Relaxed structures from a DFT study of these cases:
- tetrakis(dimethylamido)zirconium adsorbed on a full inhibitor layer of acetylacetone (enol) (bound by Hacac → C5H7O2* + ½ H2; 2.7 per nm²) on bare Cu(111)
- the reaction [C5H7O2]* + Zr(NMe2)4 → NMe2* + [C5H7O2]Zr(NMe2)3* (Zr(NMe2)4 = tetrakis(dimethylamido)zirconium) at a full inhibitor layer of acetylacetone (enol) (bound by Hacac → C5H7O2* + ½ H2; 2.7 per nm²) on bare Cu(111)
- the reaction Zr(NMe2)4 → Zr(NMe2)3* + NMe2* (Zr(NMe2)4 = tetrakis(dimethylamido)zirconium) at a full inhibitor layer of acetylacetone (enol) (bound by Hacac → C5H7O2* + ½ H2; 2.7 per nm²) on bare Cu(111)
- tetrakis(dimethylamido)zirconium adsorbed on a full inhibitor layer of acetylacetone (enol) (bound by Hacac → C5H7O2* + ½ H2; 2.7 per nm²), less one molecule per cell, on bare Cu(111)
- the reaction [C5H7O2]* + Zr(NMe2)4 → NMe2* + [C5H7O2]Zr(NMe2)3* (Zr(NMe2)4 = tetrakis(dimethylamido)zirconium) at a full inhibitor layer of acetylacetone (enol) (bound by Hacac → C5H7O2* + ½ H2; 2.7 per nm²), less one molecule per cell, on bare Cu(111)
- the reaction Zr(NMe2)4 → Zr(NMe2)3* + NMe2* (Zr(NMe2)4 = tetrakis(dimethylamido)zirconium) at a full inhibitor layer of acetylacetone (enol) (bound by Hacac → C5H7O2* + ½ H2; 2.7 per nm²), less one molecule per cell, on bare Cu(111)

They can include metastable forms and reference structures, such as a clean host or a free molecule. Learned potentials proposed many of the starting structures, and made any amorphous part.

A slab (C23Cu108H45N4O6Zr), relaxed in r2SCAN+rVV10 with the first 54 atoms held:
187
Lattice="13.0813 0 0 -6.5407 11.3288 0 0 0 27.5" pbc="T T F"
Cu 2.907 0 6
Cu 7.267 0 6
Cu 11.628 0 6
Cu 0.727 1.259 6
Cu 5.087 1.259 6
Cu 9.448 1.259 6
Cu -1.454 2.518 6
Cu 2.907 2.518 6
Cu 7.267 2.518 6
Cu 0.727 3.776 6
Cu 5.087 3.776 6
Cu 9.448 3.776 6
Cu -1.454 5.035 6
Cu 2.907 5.035 6
Cu 7.267 5.035 6
Cu -3.634 6.294 6
Cu 0.727 6.294 6
Cu 5.087 6.294 6
Cu -1.454 7.553 6
Cu 2.907 7.553 6
Cu 7.267 7.553 6
Cu -3.634 8.811 6
Cu 0.727 8.811 6
Cu 5.087 8.811 6
Cu -5.814 10.07 6
Cu -1.453 10.07 6
Cu 2.907 10.07 6
Cu 1.454 0 8.055
Cu 5.814 0 8.055
Cu 10.174 0 8.055
Cu -0.727 1.259 8.055
Cu 3.634 1.259 8.055
Cu 7.994 1.259 8.055
Cu 1.454 2.518 8.055
Cu 5.814 2.518 8.055
Cu 10.174 2.518 8.055
Cu -0.727 3.776 8.055
Cu 3.634 3.776 8.055
Cu 7.994 3.776 8.055
Cu -2.907 5.035 8.055
Cu 1.454 5.035 8.055
Cu 5.814 5.035 8.055
Cu -0.727 6.294 8.055
Cu 3.634 6.294 8.055
Cu 7.994 6.294 8.055
Cu -2.907 7.553 8.055
Cu 1.454 7.553 8.055
Cu 5.814 7.553 8.055
Cu -5.087 8.811 8.055
Cu -0.727 8.811 8.055
Cu 3.634 8.811 8.055
Cu -2.907 10.07 8.055
Cu 1.454 10.07 8.055
Cu 5.814 10.07 8.055
Cu 8.725 0 10.118
Cu 2.178 1.253 10.058
Cu 6.542 1.251 10.104
Cu 10.892 1.259 10.13
Cu -0.005 2.531 10.127
Cu 4.358 2.504 10.071
Cu 8.717 2.494 10.13
Cu 10.888 3.749 10.109
Cu 2.165 3.764 10.105
Cu 6.541 3.765 10.098
Cu 0.006 5.015 10.081
Cu 4.337 5.023 10.101
Cu 8.709 5.027 10.119
Cu -2.213 6.287 10.089
Cu 2.187 6.285 10.078
Cu 6.536 6.29 10.143
Cu 0.008 7.524 10.089
Cu 4.35 7.535 10.084
Cu -2.206 8.81 10.139
Cu 2.173 8.796 10.085
Cu 6.533 8.784 10.093
Cu -4.365 10.036 10.103
Cu -0.029 10.049 10.111
Cu 4.343 10.056 10.074
Cu -2.178 11.301 10.097
Cu 6.527 11.319 10.06
Cu 8.717 7.539 10.185
Cu -1.442 5.039 12.042
Cu 2.885 0.019 12.067
Cu 0.744 1.21 12.06
Cu 5.067 1.243 12.111
Cu 7.205 2.428 12.141
Cu 2.916 2.477 12.104
Cu 5.03 3.75 12.099
Cu 9.493 3.755 12.114
Cu 7.193 5.06 12.138
Cu 0.746 6.28 12.142
Cu -1.41 7.518 12.068
Cu 2.905 7.545 12.142
Cu 0.742 8.786 12.121
Cu 5.046 8.799 12.099
Cu 2.896 10.017 12.128
Cu 7.234 10.085 12.074
Cu 0.72 11.28 12.127
Cu 5.099 11.262 12.088
Cu 9.452 1.173 12.226
Cu 11.639 2.483 12.177
Cu 0.761 3.758 12.248
Cu 2.904 5.021 12.191
Cu 5.023 6.27 12.167
Cu 9.466 6.259 12.211
Cu 7.188 7.549 12.212
Cu -3.626 8.808 12.233
Cu -1.431 10.071 12.23
H 1.487 5.07 13.127
O 7.965 3.673 13.585
O 8.106 8.403 13.932
O -0.535 3.024 13.961
O -2.455 9.599 14.009
O 10.055 1.657 14.123
O 9.6 5.932 14.205
H -0.167 6.922 14.258
H 5.248 6.462 14.478
H 1.835 1.883 14.596
H 4.147 3.837 14.642
H 4.286 0.937 14.717
H 3.741 7.545 14.662
C 4.204 6.569 14.781
H 5.773 9.325 14.839
H 3.119 10.455 14.841
C -0.231 2.214 14.904
H 6.129 2.399 14.947
C 7.866 3.61 14.879
C -5.199 9.158 14.937
C -2.982 10.302 14.936
C 10.668 0.992 15.014
H 7.636 1.523 15.026
H 0.411 9.22 15.025
H 0.172 5.552 15.303
C 9.135 5.715 15.346
C -0.158 6.606 15.317
C 11.979 1.262 15.444
C 1.184 2.278 15.392
C 7.129 2.419 15.394
C -4.272 10.08 15.441
C 4.362 0.127 15.46
H 1.474 3.32 15.549
N 3.618 5.656 15.529
H -1.123 11.189 15.52
C 4.289 4.371 15.602
C 6.533 9.032 15.577
C 3.399 11.161 15.636
C 8.357 4.586 15.723
H -1.191 6.626 15.677
H 5.365 4.495 15.764
H 6.349 7.984 15.829
H -3.157 7.589 16.026
H 9.01 0.178 16.094
N 0.726 7.442 16.108
C 0.371 8.84 16.058
H 12.377 0.634 16.231
H 1.347 1.699 16.3
H -4.592 10.694 16.273
H 3.999 0.496 16.42
H 3.869 3.754 16.4
C -3.631 6.705 16.445
H -0.653 8.996 16.422
H 4.002 10.652 16.386
H 7.056 2.398 16.482
H 6.43 9.648 16.469
H 1.054 9.428 16.675
H 8.149 4.471 16.78
H 3.516 8.486 16.862
Zr 2.036 6.196 16.978
H 8.538 6.998 16.97
H -2.97 6.248 17.189
H -0.891 4.703 17.265
H -0.307 3.073 17.602
C -0.245 4.121 17.924
N 1.113 4.615 17.875
C 3.679 8.382 17.943
H 4.767 8.356 18.099
H 2.088 2.775 18.286
H 3.29 9.297 18.412
N 3.027 7.192 18.452
H 3.04 4.225 18.64
C 2.024 3.807 18.661
H -0.653 4.178 18.943
H 1.721 3.76 19.717
C 3.218 7.021 19.871
H 4.283 6.92 20.128
H 2.696 6.13 20.223
H 2.829 7.882 20.434

A slab (C23Cu108H45N4O6Zr), relaxed in r2SCAN+rVV10 with the first 54 atoms held:
187
Lattice="13.0813 0 0 -6.5407 11.3288 0 0 0 27.5" pbc="T T F"
Cu 2.907 0 6
Cu 7.267 0 6
Cu 11.628 0 6
Cu 0.727 1.259 6
Cu 5.087 1.259 6
Cu 9.448 1.259 6
Cu -1.454 2.518 6
Cu 2.907 2.518 6
Cu 7.267 2.518 6
Cu 0.727 3.776 6
Cu 5.087 3.776 6
Cu 9.448 3.776 6
Cu -1.454 5.035 6
Cu 2.907 5.035 6
Cu 7.267 5.035 6
Cu -3.634 6.294 6
Cu 0.727 6.294 6
Cu 5.087 6.294 6
Cu -1.454 7.553 6
Cu 2.907 7.553 6
Cu 7.267 7.553 6
Cu -3.634 8.811 6
Cu 0.727 8.811 6
Cu 5.087 8.811 6
Cu -5.814 10.07 6
Cu -1.453 10.07 6
Cu 2.907 10.07 6
Cu 1.454 0 8.055
Cu 5.814 0 8.055
Cu 10.174 0 8.055
Cu -0.727 1.259 8.055
Cu 3.634 1.259 8.055
Cu 7.994 1.259 8.055
Cu 1.454 2.518 8.055
Cu 5.814 2.518 8.055
Cu 10.174 2.518 8.055
Cu -0.727 3.776 8.055
Cu 3.634 3.776 8.055
Cu 7.994 3.776 8.055
Cu -2.907 5.035 8.055
Cu 1.454 5.035 8.055
Cu 5.814 5.035 8.055
Cu -0.727 6.294 8.055
Cu 3.634 6.294 8.055
Cu 7.994 6.294 8.055
Cu -2.907 7.553 8.055
Cu 1.454 7.553 8.055
Cu 5.814 7.553 8.055
Cu -5.087 8.811 8.055
Cu -0.727 8.811 8.055
Cu 3.634 8.811 8.055
Cu -2.907 10.07 8.055
Cu 1.454 10.07 8.055
Cu 5.814 10.07 8.055
Cu 8.738 0.007 10.111
Cu 13.069 0.002 10.121
Cu 2.174 1.222 10.141
Cu 6.536 1.252 10.081
Cu 10.886 1.251 10.139
Cu 0 2.502 10.093
Cu 4.345 2.49 10.057
Cu 8.724 2.496 10.136
Cu 2.187 3.787 10.113
Cu 6.541 3.77 10.067
Cu 10.895 3.751 10.115
Cu -0.006 5.029 10.056
Cu 4.33 5.033 10.098
Cu 8.716 5.023 10.118
Cu -2.213 6.271 10.101
Cu 2.188 6.265 10.088
Cu 6.541 6.298 10.1
Cu 8.72 7.53 10.14
Cu 0.004 7.553 10.088
Cu 4.337 7.555 10.054
Cu -2.184 8.805 10.113
Cu 2.13 8.808 10.112
Cu 6.54 8.807 10.084
Cu -0.002 10.037 10.107
Cu -4.363 10.063 10.118
Cu 4.356 10.072 10.092
Cu -2.188 11.277 10.15
Cu 7.282 0.006 12.044
Cu 5.035 3.756 12.034
Cu 5.08 1.265 12.08
Cu 2.909 2.522 12.1
Cu 7.208 2.474 12.108
Cu -1.449 2.551 12.142
Cu 0.749 3.8 12.093
Cu 9.506 3.762 12.135
Cu -1.413 5.013 12.106
Cu 7.184 5.077 12.091
Cu 0.728 6.269 12.079
Cu 5.046 6.319 12.069
Cu -1.453 7.465 12.055
Cu 2.882 7.548 12.087
Cu 7.206 7.54 12.144
Cu -3.561 8.793 12.116
Cu 5.028 8.785 12.093
Cu 2.887 10.026 12.113
Cu 7.225 10.092 12.097
Cu 0.761 1.277 12.167
Cu -1.382 10.032 12.214
Cu 5.041 11.251 12.157
Cu 9.452 1.218 12.282
Cu 9.44 6.248 12.251
Cu -3.615 11.325 12.256
Cu 2.913 5.048 12.363
Cu 0.756 8.735 12.42
O 7.856 3.753 13.58
O -5.022 8.885 13.628
O 12.312 1.265 13.715
N -0.441 9.386 13.905
H -1.491 7.556 14.221
H 5.268 4.892 14.349
O 9.356 6.125 14.324
H 0.787 11.077 14.26
O -3.29 11.192 14.271
O 9.324 1.26 14.356
H 5.632 2.841 14.605
H -0.272 4.365 14.571
N 3.175 5.111 14.601
Zr 1.793 6.708 14.604
H 2.761 9.914 14.638
H 3.424 3.004 14.675
H 4.726 6.512 14.746
C -1.296 8.519 14.713
C 7.51 3.791 14.83
H 5.788 8.456 14.833
C 0.006 10.485 14.754
H 1.375 1.452 14.932
H 1.777 3.589 14.855
C 4.544 5.457 14.949
H -2.27 8.974 14.918
C 7.817 8.998 14.898
C -0.758 1.389 15.002
H 6.943 1.775 15.024
H -0.821 11.159 15.007
C 2.81 3.805 15.115
C 6.521 2.755 15.242
H 6.861 7.112 15.159
H -1.584 5.285 15.285
C 8.927 5.771 15.446
C 6.686 8.166 15.394
C -3.613 10.822 15.426
C 9.84 1.324 15.5
C -0.582 4.884 15.485
C 3.121 9.507 15.585
H 4.213 9.633 15.604
C 0.577 1.467 15.672
C 8.011 4.718 15.721
N 2.732 8.127 15.732
H -0.818 8.3 15.679
H 0.436 10.097 15.692
C 11.21 1.422 15.82
N 0.356 5.929 15.848
C -4.57 9.829 15.756
H 4.752 5.255 16.011
H 2.917 3.762 16.212
H 0.693 0.611 16.337
H 4.041 1.127 16.255
H 0.653 2.369 16.281
H 6.235 2.824 16.292
H -0.674 4.137 16.287
H -3.067 7.38 16.368
H 2.712 10.113 16.404
H 8.016 0.744 16.506
H 6.505 8.288 16.461
C 3.602 0.187 16.588
C 8.922 1.31 16.709
H 7.683 4.629 16.75
C -3.674 6.529 16.664
H -4.815 9.737 16.807
H 11.433 1.497 16.878
H 8.638 2.338 16.948
C 3.218 7.579 16.986
H -2.138 10.878 16.977
H 2.937 6.524 17.097
H 4.312 7.636 17.054
C 0.085 6.405 17.189
H -3.089 5.861 17.301
H -0.953 6.747 17.289
H 8.559 6.877 17.258
H 2.904 0.37 17.406
H 0.729 7.245 17.452
H 9.424 0.891 17.58
H 0.234 5.608 17.935
H 2.802 8.12 17.85

A slab (C23Cu108H45N4O6Zr), relaxed in r2SCAN+rVV10 with the first 54 atoms held:
187
Lattice="13.0813 0 0 -6.5407 11.3288 0 0 0 27.5" pbc="T T F"
Cu 2.907 0 6
Cu 7.267 0 6
Cu 11.628 0 6
Cu 0.727 1.259 6
Cu 5.087 1.259 6
Cu 9.448 1.259 6
Cu -1.454 2.518 6
Cu 2.907 2.518 6
Cu 7.267 2.518 6
Cu 0.727 3.776 6
Cu 5.087 3.776 6
Cu 9.448 3.776 6
Cu -1.454 5.035 6
Cu 2.907 5.035 6
Cu 7.267 5.035 6
Cu -3.634 6.294 6
Cu 0.727 6.294 6
Cu 5.087 6.294 6
Cu -1.454 7.553 6
Cu 2.907 7.553 6
Cu 7.267 7.553 6
Cu -3.634 8.811 6
Cu 0.727 8.811 6
Cu 5.087 8.811 6
Cu -5.814 10.07 6
Cu -1.453 10.07 6
Cu 2.907 10.07 6
Cu 1.454 0 8.055
Cu 5.814 0 8.055
Cu 10.174 0 8.055
Cu -0.727 1.259 8.055
Cu 3.634 1.259 8.055
Cu 7.994 1.259 8.055
Cu 1.454 2.518 8.055
Cu 5.814 2.518 8.055
Cu 10.174 2.518 8.055
Cu -0.727 3.776 8.055
Cu 3.634 3.776 8.055
Cu 7.994 3.776 8.055
Cu -2.907 5.035 8.055
Cu 1.454 5.035 8.055
Cu 5.814 5.035 8.055
Cu -0.727 6.294 8.055
Cu 3.634 6.294 8.055
Cu 7.994 6.294 8.055
Cu -2.907 7.553 8.055
Cu 1.454 7.553 8.055
Cu 5.814 7.553 8.055
Cu -5.087 8.811 8.055
Cu -0.727 8.811 8.055
Cu 3.634 8.811 8.055
Cu -2.907 10.07 8.055
Cu 1.454 10.07 8.055
Cu 5.814 10.07 8.055
Cu 8.74 0.004 10.113
Cu 13.072 0.001 10.113
Cu 2.184 1.228 10.142
Cu 10.889 1.249 10.133
Cu 6.537 1.256 10.085
Cu 0.001 2.509 10.085
Cu 4.349 2.499 10.065
Cu 8.725 2.496 10.141
Cu 2.178 3.77 10.082
Cu 6.54 3.77 10.081
Cu 10.89 3.756 10.109
Cu -0.002 5.037 10.07
Cu 4.342 5.031 10.08
Cu 8.71 5.026 10.123
Cu -2.219 6.276 10.098
Cu 2.176 6.279 10.065
Cu 6.532 6.298 10.117
Cu 0.009 7.548 10.107
Cu 4.334 7.547 10.064
Cu 8.715 7.533 10.142
Cu -2.185 8.811 10.109
Cu 2.136 8.798 10.125
Cu 6.538 8.806 10.086
Cu 0.003 10.04 10.104
Cu -4.36 10.068 10.115
Cu 4.358 10.067 10.093
Cu -2.182 11.286 10.145
Cu 7.288 0.021 12.048
Cu -1.455 7.472 12.048
Cu 0.775 1.281 12.135
Cu 5.081 1.286 12.087
Cu 2.911 2.548 12.118
Cu 7.213 2.481 12.123
Cu -1.447 2.566 12.119
Cu 0.761 3.81 12.102
Cu 5.025 3.775 12.074
Cu 9.509 3.764 12.138
Cu -1.412 5.021 12.097
Cu 7.18 5.075 12.111
Cu 0.752 6.273 12.139
Cu 5.021 6.297 12.115
Cu 2.874 7.519 12.132
Cu -3.565 8.801 12.113
Cu 5.022 8.768 12.098
Cu 2.888 10.015 12.111
Cu 7.227 10.088 12.088
Cu 5.037 11.231 12.149
Cu 2.928 0.01 12.247
Cu 2.886 5.043 12.177
Cu 9.437 6.254 12.25
Cu 7.197 7.534 12.151
Cu -1.394 10.06 12.195
Cu 9.464 1.215 12.284
Cu 0.745 8.758 12.381
O -0.714 1.263 13.605
O 7.917 3.743 13.589
O -5.032 8.921 13.62
N -0.455 9.419 13.856
H -1.544 7.604 14.121
H 0.807 11.079 14.245
O 9.387 6.157 14.31
O -3.261 11.191 14.254
O 9.502 1.168 14.401
H -0.225 4.782 14.493
H 2.703 9.697 14.548
H 5.189 4.606 14.556
H 5.817 2.685 14.701
H 4.889 6.325 14.685
C -1.279 8.525 14.662
C 0.008 10.496 14.724
H 1.013 2.96 14.812
Zr 2.23 6.622 14.78
H 1.491 1.289 14.896
C -0.602 1.601 14.858
C 7.648 3.745 14.861
H 5.759 8.441 14.912
C 7.785 9.055 14.885
H -2.222 8.997 14.96
H -0.806 11.182 14.982
H 7.206 1.708 15.091
H 6.915 7.138 15.086
C 4.772 5.375 15.222
C 0.763 2.002 15.283
C 6.728 2.662 15.31
H -1.424 5.703 15.385
C 9.013 5.776 15.444
C 6.707 8.165 15.392
C -3.627 10.86 15.409
C 10.06 1.343 15.51
N 3.386 5.136 15.532
C -0.45 5.209 15.478
C 3.145 9.521 15.533
H 4.18 9.901 15.494
H -0.74 8.212 15.564
C 11.432 1.615 15.75
C 8.17 4.671 15.74
C -4.646 9.931 15.734
H 0.426 10.087 15.658
H 3.379 3.05 15.803
N 0.579 6.139 15.891
N 3.094 8.123 15.892
H 5.389 5.427 16.132
H 4.213 1.025 16.237
H -0.558 4.381 16.194
H -3.078 7.464 16.336
H 2.6 10.131 16.263
H 0.854 2.099 16.363
H 6.473 2.728 16.368
C 3.19 3.979 16.359
H 6.591 8.217 16.473
C 3.624 0.176 16.578
H 8.283 0.769 16.605
C -3.604 6.566 16.648
H 2.166 3.954 16.732
C 9.217 1.298 16.772
H 11.691 1.842 16.777
H 7.893 4.555 16.781
H -4.915 9.866 16.781
H -2.246 10.777 17.044
H 8.987 2.322 17.08
H 3.877 3.99 17.223
C 3.632 7.927 17.222
H 2.912 0.5 17.34
H -2.94 5.948 17.259
C 0.362 6.562 17.258
H 8.627 6.842 17.276
H 4.644 8.345 17.313
H -0.63 7.023 17.384
H 3.669 6.866 17.477
H 9.767 0.822 17.584
H 1.11 7.29 17.569
H 0.403 5.706 17.951
H 3.017 8.439 17.981

A slab (C15Cu108H21O6), relaxed in r2SCAN+rVV10 with the first 54 atoms held:
150
Lattice="13.0813 0 0 -6.5407 11.3288 0 0 0 25" pbc="T T F"
Cu 2.907 0 6
Cu 7.267 0 6
Cu 11.628 0 6
Cu 0.727 1.259 6
Cu 5.087 1.259 6
Cu 9.448 1.259 6
Cu -1.454 2.518 6
Cu 2.907 2.518 6
Cu 7.267 2.518 6
Cu 0.727 3.776 6
Cu 5.087 3.776 6
Cu 9.448 3.776 6
Cu -1.454 5.035 6
Cu 2.907 5.035 6
Cu 7.267 5.035 6
Cu -3.634 6.294 6
Cu 0.727 6.294 6
Cu 5.087 6.294 6
Cu -1.454 7.553 6
Cu 2.907 7.553 6
Cu 7.267 7.553 6
Cu -3.634 8.811 6
Cu 0.727 8.811 6
Cu 5.087 8.811 6
Cu -5.814 10.07 6
Cu -1.453 10.07 6
Cu 2.907 10.07 6
Cu 1.454 0 8.056
Cu 5.814 0 8.056
Cu 10.174 0 8.056
Cu -0.727 1.259 8.056
Cu 3.634 1.259 8.056
Cu 7.994 1.259 8.056
Cu 1.454 2.518 8.056
Cu 5.814 2.518 8.056
Cu 10.174 2.518 8.056
Cu -0.727 3.776 8.056
Cu 3.634 3.776 8.056
Cu 7.994 3.776 8.056
Cu -2.907 5.035 8.056
Cu 1.454 5.035 8.056
Cu 5.814 5.035 8.056
Cu -0.727 6.294 8.056
Cu 3.634 6.294 8.056
Cu 7.994 6.294 8.056
Cu -2.907 7.553 8.056
Cu 1.454 7.553 8.056
Cu 5.814 7.553 8.056
Cu -5.087 8.811 8.056
Cu -0.727 8.811 8.056
Cu 3.634 8.811 8.056
Cu -2.907 10.07 8.056
Cu 1.454 10.07 8.056
Cu 5.814 10.07 8.056
Cu 2.165 1.246 10.12
Cu 6.543 1.255 10.108
Cu 10.889 1.258 10.125
Cu -0.007 2.506 10.098
Cu 4.353 2.501 10.077
Cu 8.714 2.495 10.137
Cu 2.175 3.767 10.086
Cu 6.539 3.762 10.097
Cu 10.888 3.761 10.116
Cu 0 5.031 10.077
Cu 4.348 5.018 10.082
Cu 8.705 5.028 10.117
Cu -2.208 6.283 10.101
Cu 2.179 6.282 10.096
Cu 6.532 6.289 10.121
Cu 0 7.535 10.08
Cu 4.345 7.537 10.078
Cu 8.713 7.538 10.149
Cu -2.192 8.805 10.119
Cu 2.172 8.796 10.078
Cu 6.533 8.801 10.09
Cu -4.364 10.054 10.102
Cu -0.016 10.051 10.108
Cu 4.359 10.073 10.097
Cu -2.184 11.303 10.099
Cu 2.185 11.326 10.104
Cu 6.536 11.327 10.115
Cu 2.9 0.04 12.124
Cu 5.076 1.264 12.108
Cu 2.909 2.528 12.136
Cu -1.447 2.564 12.146
Cu 0.753 3.8 12.116
Cu 5.026 3.766 12.111
Cu 9.502 3.757 12.124
Cu -1.402 5.025 12.108
Cu 2.892 5.024 12.148
Cu 7.178 5.054 12.133
Cu 0.74 6.28 12.141
Cu 5.021 6.271 12.13
Cu -1.396 7.516 12.093
Cu 2.884 7.521 12.145
Cu -3.599 8.767 12.136
Cu 0.74 8.776 12.137
Cu 5.022 8.772 12.103
Cu 2.879 10 12.111
Cu 7.245 10.073 12.1
Cu 5.053 11.244 12.131
Cu 0.715 11.295 12.117
Cu 9.437 1.188 12.199
Cu 0.773 1.277 12.169
Cu 7.202 2.465 12.159
Cu -3.609 6.253 12.184
Cu 7.175 7.503 12.16
Cu -1.384 10.061 12.189
O 12.358 1.177 13.648
O 8.034 3.752 13.606
O 7.891 8.728 13.693
O -2.781 9.966 13.745
O 9.543 0.977 14.187
O -3.459 6.123 14.162
C 12.421 0.886 14.915
C 8.097 3.668 14.904
H 1.403 0.391 14.968
H 7.186 1.758 14.976
C 8.038 8.64 14.969
C -2.83 9.754 15.01
C 9.993 0.361 15.188
C 9.791 5.485 15.233
H 6.965 6.859 15.338
H 2.222 9.984 15.276
H 1.038 2.049 15.404
H 6.122 3.098 15.381
H 5.996 8.32 15.442
H -0.767 9.528 15.397
C 0.695 1.016 15.524
C 7.137 2.706 15.518
C 11.335 0.428 15.64
H -1.225 5.668 15.613
C -3.937 9.173 15.638
H -1.353 11.17 15.569
C 8.986 4.401 15.67
C 6.971 7.894 15.698
C -1.603 10.126 15.778
C 2.486 10.816 15.942
C -2.161 5.945 16.112
H 8.103 0.028 16.151
H -2.171 7.034 16.185
H 11.538 0.055 16.636
H 0.713 0.74 16.577
H 7.323 2.551 16.58
H 9.079 4.115 16.709
H -3.895 9.046 16.712
H 7.114 7.901 16.777
H -1.707 9.971 16.85
H 2.904 10.414 16.863
H -2.177 5.495 17.102

A slab (C23Cu108H45N4O6Zr), relaxed in r2SCAN+rVV10 with the first 54 atoms held:
187
Lattice="13.0813 0 0 -6.5407 11.3288 0 0 0 27.5" pbc="T T F"
Cu 2.907 0 6
Cu 7.267 0 6
Cu 11.628 0 6
Cu 0.727 1.259 6
Cu 5.087 1.259 6
Cu 9.448 1.259 6
Cu -1.454 2.518 6
Cu 2.907 2.518 6
Cu 7.267 2.518 6
Cu 0.727 3.776 6
Cu 5.087 3.776 6
Cu 9.448 3.776 6
Cu -1.454 5.035 6
Cu 2.907 5.035 6
Cu 7.267 5.035 6
Cu -3.634 6.294 6
Cu 0.727 6.294 6
Cu 5.087 6.294 6
Cu -1.454 7.553 6
Cu 2.907 7.553 6
Cu 7.267 7.553 6
Cu -3.634 8.811 6
Cu 0.727 8.811 6
Cu 5.087 8.811 6
Cu -5.814 10.07 6
Cu -1.453 10.07 6
Cu 2.907 10.07 6
Cu 1.454 0 8.055
Cu 5.814 0 8.055
Cu 10.174 0 8.055
Cu -0.727 1.259 8.055
Cu 3.634 1.259 8.055
Cu 7.994 1.259 8.055
Cu 1.454 2.518 8.055
Cu 5.814 2.518 8.055
Cu 10.174 2.518 8.055
Cu -0.727 3.776 8.055
Cu 3.634 3.776 8.055
Cu 7.994 3.776 8.055
Cu -2.907 5.035 8.055
Cu 1.454 5.035 8.055
Cu 5.814 5.035 8.055
Cu -0.727 6.294 8.055
Cu 3.634 6.294 8.055
Cu 7.994 6.294 8.055
Cu -2.907 7.553 8.055
Cu 1.454 7.553 8.055
Cu 5.814 7.553 8.055
Cu -5.087 8.811 8.055
Cu -0.727 8.811 8.055
Cu 3.634 8.811 8.055
Cu -2.907 10.07 8.055
Cu 1.454 10.07 8.055
Cu 5.814 10.07 8.055
Cu 6.531 1.233 10.11
Cu 10.895 1.24 10.073
Cu 2.179 1.251 10.12
Cu 0.008 2.504 10.093
Cu 8.73 2.507 10.089
Cu 2.188 3.753 10.104
Cu 6.535 3.777 10.106
Cu 10.896 3.771 10.097
Cu -0.017 5.029 10.102
Cu 4.348 5.023 10.083
Cu 8.705 5.023 10.128
Cu -2.194 6.266 10.102
Cu 2.177 6.281 10.085
Cu 6.535 6.259 10.11
Cu -0.001 7.541 10.077
Cu 4.356 7.543 10.081
Cu 8.718 7.543 10.117
Cu -2.201 8.793 10.088
Cu 2.183 8.796 10.088
Cu 6.533 8.812 10.087
Cu -4.363 10.068 10.115
Cu 0.01 10.069 10.1
Cu 4.343 10.066 10.084
Cu -6.536 11.322 10.114
Cu -2.186 11.327 10.127
Cu 2.144 11.311 10.132
Cu 4.363 2.475 10.152
Cu 7.298 2.544 12.048
Cu 9.467 1.224 12.112
Cu 11.636 2.473 12.093
Cu 9.45 3.696 12.127
Cu 0.721 3.782 12.11
Cu 5.061 3.791 12.115
Cu 2.894 5.044 12.143
Cu 0.741 6.283 12.126
Cu 5.038 6.296 12.111
Cu 9.417 6.338 12.138
Cu -1.42 7.536 12.098
Cu 2.899 7.539 12.136
Cu 7.214 7.548 12.079
Cu 0.747 8.779 12.105
Cu 5.05 8.799 12.115
Cu -1.447 9.992 12.055
Cu 2.897 10.045 12.142
Cu 7.204 10.055 12.138
Cu -3.602 11.317 12.136
Cu 5.057 11.301 12.134
Cu 0.667 1.256 12.152
Cu 2.915 2.566 12.194
Cu -1.4 5.018 12.163
Cu 7.238 5.04 12.239
Cu -3.619 8.77 12.177
Cu 5.13 1.269 12.259
Cu 0.752 11.306 12.29
O 10.127 5.021 13.624
O 2.164 1.221 13.723
N 6.194 0.623 13.84
O -4.378 9.811 13.82
H 7.275 2.436 14.146
H -1.409 10.13 14.147
O 7.271 5.105 14.25
C 6.782 1.635 14.718
C -0.95 10.953 14.719
H 6.481 8.259 14.751
H 1.319 8.577 14.843
H -0.993 3.902 14.899
C 10.199 4.846 14.913
H 5.887 10.529 14.946
C 2.099 1.128 15.009
H 11.99 1.488 15.02
H 10.258 1.892 15.027
H 5.199 7.05 14.984
H -0.277 7.84 14.978
H 1.188 6.838 15.092
C -4.228 9.988 15.078
H -0.935 5.624 15.196
H 4.807 0.072 15.344
H 6.006 2.11 15.337
H 1.261 3.052 15.332
H 7.534 1.193 15.387
C -1.494 4.715 15.438
C 7.728 4.878 15.395
C 0.75 7.809 15.388
C 5.723 7.892 15.444
H -0.204 10.509 15.394
H -4.254 7.895 15.515
C 4.99 10.289 15.5
C 11.066 1.418 15.595
H 2.992 2.971 15.559
C 2.06 2.428 15.746
C 9.102 4.77 15.747
H -2.697 8.682 15.725
C -4.403 11.241 15.691
C 4.744 8.952 15.833
C 10.697 0.003 15.9
C -3.777 8.807 15.879
H 5.721 4.776 16.145
H 6.21 7.516 16.349
H 11.166 1.969 16.534
H -1.455 4.536 16.51
C 6.739 4.701 16.522
O 3.728 8.571 16.497
O 3.065 11.172 16.549
H 1.919 2.302 16.818
H 9.31 4.595 16.796
N 0.799 8.031 16.809
H -4.369 11.278 16.772
H -3.953 8.934 16.947
H 6.887 3.727 16.996
H 6.9 5.454 17.298
H 0.492 6.012 17.347
H -0.972 7.008 17.349
Zr 2.03 9.524 17.505
C 0.109 7.021 17.57
H 6.648 1.663 17.784
H -1.452 11.229 17.832
H 8.386 1.351 17.978
N 0.634 10.971 18.07
H -0.929 9.567 18.164
C 7.393 1.047 18.314
C -0.731 10.615 18.399
H 0.23 7.202 18.64
H 3.665 7.327 18.629
H 7.297 1.296 19.384
N 2.558 8.942 19.402
H -0.949 10.774 19.467
C 3.384 7.763 19.59
H 4.308 7.999 20.139
H 2.852 6.992 20.168
H 1.564 10.406 20.522
C 2.181 9.52 20.673
H 1.611 8.804 21.286
H 3.064 9.81 21.263
